Relaxed structures from a DFT study of the Al vacancy on Al-terminated CsCl-type NiAl(111)

They can include metastable forms and reference structures, such as a clean host or a free molecule. Learned potentials proposed many of the starting structures, and made any amorphous part.

A slab (Al53Ni45), relaxed in r2SCAN with the first 45 atoms held:
98
Lattice="12.1499 0 0 6.075 10.5221 0 0 0 23" pbc="T T F"
Al 0 0 6.5
Al 4.05 0 6.5
Al 8.1 0 6.5
Al 2.025 3.507 6.5
Al 6.075 3.507 6.5
Al 10.125 3.507 6.5
Al 4.05 7.015 6.5
Al 8.1 7.015 6.5
Al 12.15 7.015 6.5
Ni 2.025 1.169 7.327
Ni 6.075 1.169 7.327
Ni 10.125 1.169 7.327
Ni 4.05 4.676 7.327
Ni 8.1 4.676 7.327
Ni 12.15 4.676 7.327
Ni 6.075 8.184 7.327
Ni 10.125 8.184 7.327
Ni 14.175 8.184 7.327
Al 4.05 2.338 8.153
Al 8.1 2.338 8.153
Al 12.15 2.338 8.153
Al 6.075 5.846 8.153
Al 10.125 5.846 8.153
Al 14.175 5.846 8.153
Al 8.1 9.353 8.153
Al 12.15 9.353 8.153
Al 16.2 9.353 8.153
Ni 0 0 8.98
Ni 4.05 0 8.98
Ni 8.1 0 8.98
Ni 2.025 3.507 8.98
Ni 6.075 3.507 8.98
Ni 10.125 3.507 8.98
Ni 4.05 7.015 8.98
Ni 8.1 7.015 8.98
Ni 12.15 7.015 8.98
Al 2.025 1.169 9.807
Al 6.075 1.169 9.807
Al 10.125 1.169 9.807
Al 4.05 4.676 9.807
Al 8.1 4.676 9.807
Al 12.15 4.676 9.807
Al 6.075 8.184 9.807
Al 10.125 8.184 9.807
Al 14.175 8.184 9.807
Ni 8.1 2.343 10.649
Ni 6.079 5.843 10.649
Ni 10.121 5.843 10.649
Ni 4.052 2.34 10.681
Ni 12.148 2.34 10.681
Ni 14.175 5.839 10.657
Ni 8.1 9.35 10.681
Ni 12.144 9.356 10.657
Ni 16.206 9.357 10.656
Al 0.013 0.007 11.457
Al 4.037 0.007 11.457
Al 8.1 0.005 11.453
Al 2.025 3.493 11.457
Al 6.075 3.508 11.466
Al 10.125 3.507 11.466
Al 4.054 7.013 11.453
Al 8.1 7.014 11.466
Al 12.146 7.013 11.453
Ni 6.077 1.18 12.276
Ni 10.123 1.18 12.276
Ni 4.06 4.673 12.276
Ni 8.1 4.676 12.272
Ni 12.139 4.673 12.276
Ni 6.083 8.177 12.276
Ni 10.116 8.177 12.276
Ni 14.175 8.184 12.291
Ni 2.025 1.169 12.399
Al 8.1 2.345 13.196
Al 6.08 5.842 13.196
Al 10.119 5.843 13.196
Al 14.175 5.854 13.178
Al 12.157 9.349 13.178
Al 16.192 9.349 13.178
Al 4.009 2.315 13.259
Al 12.191 2.315 13.259
Al 8.1 9.4 13.259
Ni 14.175 3.592 13.824
Ni 10.198 10.48 13.824
Ni 18.151 10.48 13.824
Ni 6.059 3.498 13.874
Ni 10.141 3.498 13.874
Ni 8.1 7.034 13.874
Ni 12.152 7.016 13.853
Ni 16.197 7.016 13.854
Ni 14.175 10.519 13.854
Al 6.103 1.152 14.707
Al 10.096 1.152 14.707
Al 4.049 4.71 14.707
Al 8.1 4.677 14.706
Al 12.15 4.71 14.707
Al 6.046 8.168 14.707
Al 10.153 8.168 14.707
Al 14.175 8.184 14.719

A slab (Al53Ni45), relaxed in r2SCAN with the first 45 atoms held:
98
Lattice="12.1499 0 0 6.075 10.5221 0 0 0 23" pbc="T T F"
Al 0 0 6.5
Al 4.05 0 6.5
Al 8.1 0 6.5
Al 2.025 3.507 6.5
Al 6.075 3.507 6.5
Al 10.125 3.507 6.5
Al 4.05 7.015 6.5
Al 8.1 7.015 6.5
Al 12.15 7.015 6.5
Ni 2.025 1.169 7.327
Ni 6.075 1.169 7.327
Ni 10.125 1.169 7.327
Ni 4.05 4.676 7.327
Ni 8.1 4.676 7.327
Ni 12.15 4.676 7.327
Ni 6.075 8.184 7.327
Ni 10.125 8.184 7.327
Ni 14.175 8.184 7.327
Al 4.05 2.338 8.153
Al 8.1 2.338 8.153
Al 12.15 2.338 8.153
Al 6.075 5.846 8.153
Al 10.125 5.846 8.153
Al 14.175 5.846 8.153
Al 8.1 9.353 8.153
Al 12.15 9.353 8.153
Al 16.2 9.353 8.153
Ni 0 0 8.98
Ni 4.05 0 8.98
Ni 8.1 0 8.98
Ni 2.025 3.507 8.98
Ni 6.075 3.507 8.98
Ni 10.125 3.507 8.98
Ni 4.05 7.015 8.98
Ni 8.1 7.015 8.98
Ni 12.15 7.015 8.98
Al 2.025 1.169 9.807
Al 6.075 1.169 9.807
Al 10.125 1.169 9.807
Al 4.05 4.676 9.807
Al 8.1 4.676 9.807
Al 12.15 4.676 9.807
Al 6.075 8.184 9.807
Al 10.125 8.184 9.807
Al 14.175 8.184 9.807
Ni 10.125 5.85 10.649
Ni 8.104 9.351 10.649
Ni 12.146 9.351 10.649
Ni 4.05 2.336 10.681
Ni 8.094 2.341 10.656
Ni 12.156 2.342 10.656
Ni 6.077 5.847 10.681
Ni 14.173 5.847 10.681
Ni 16.2 9.346 10.657
Al 4.05 0 11.465
Al 2.038 3.514 11.456
Al 6.062 3.514 11.456
Al 10.125 3.512 11.453
Al 4.05 7 11.456
Al 8.1 7.015 11.465
Al 12.15 7.015 11.465
Al 6.079 10.519 11.452
Al 14.171 10.519 11.452
Ni 2.033 1.161 12.275
Ni 6.067 1.161 12.275
Ni 10.125 1.169 12.291
Ni 8.102 4.687 12.275
Ni 12.148 4.687 12.275
Ni 6.086 8.18 12.275
Ni 10.125 8.184 12.272
Ni 14.164 8.18 12.275
Ni 4.05 4.676 12.396
Al 8.108 2.333 13.177
Al 12.142 2.333 13.177
Al 10.125 5.852 13.195
Al 8.105 9.35 13.196
Al 12.144 9.349 13.196
Al 16.2 9.361 13.178
Al 4.05 2.385 13.258
Al 6.034 5.821 13.259
Al 14.216 5.821 13.259
Ni 6.15 3.464 13.822
Ni 14.1 3.465 13.822
Ni 16.2 7.099 13.824
Ni 4.05 0.018 13.873
Ni 8.102 0.001 13.853
Ni 12.147 0.001 13.853
Ni 10.125 3.504 13.853
Ni 8.083 7.005 13.874
Ni 12.166 7.005 13.873
Al 1.996 1.153 14.706
Al 6.103 1.153 14.706
Al 10.125 1.169 14.718
Al 8.128 4.659 14.707
Al 12.121 4.659 14.707
Al 6.075 8.216 14.707
Al 10.125 8.183 14.705
Al 14.175 8.216 14.707
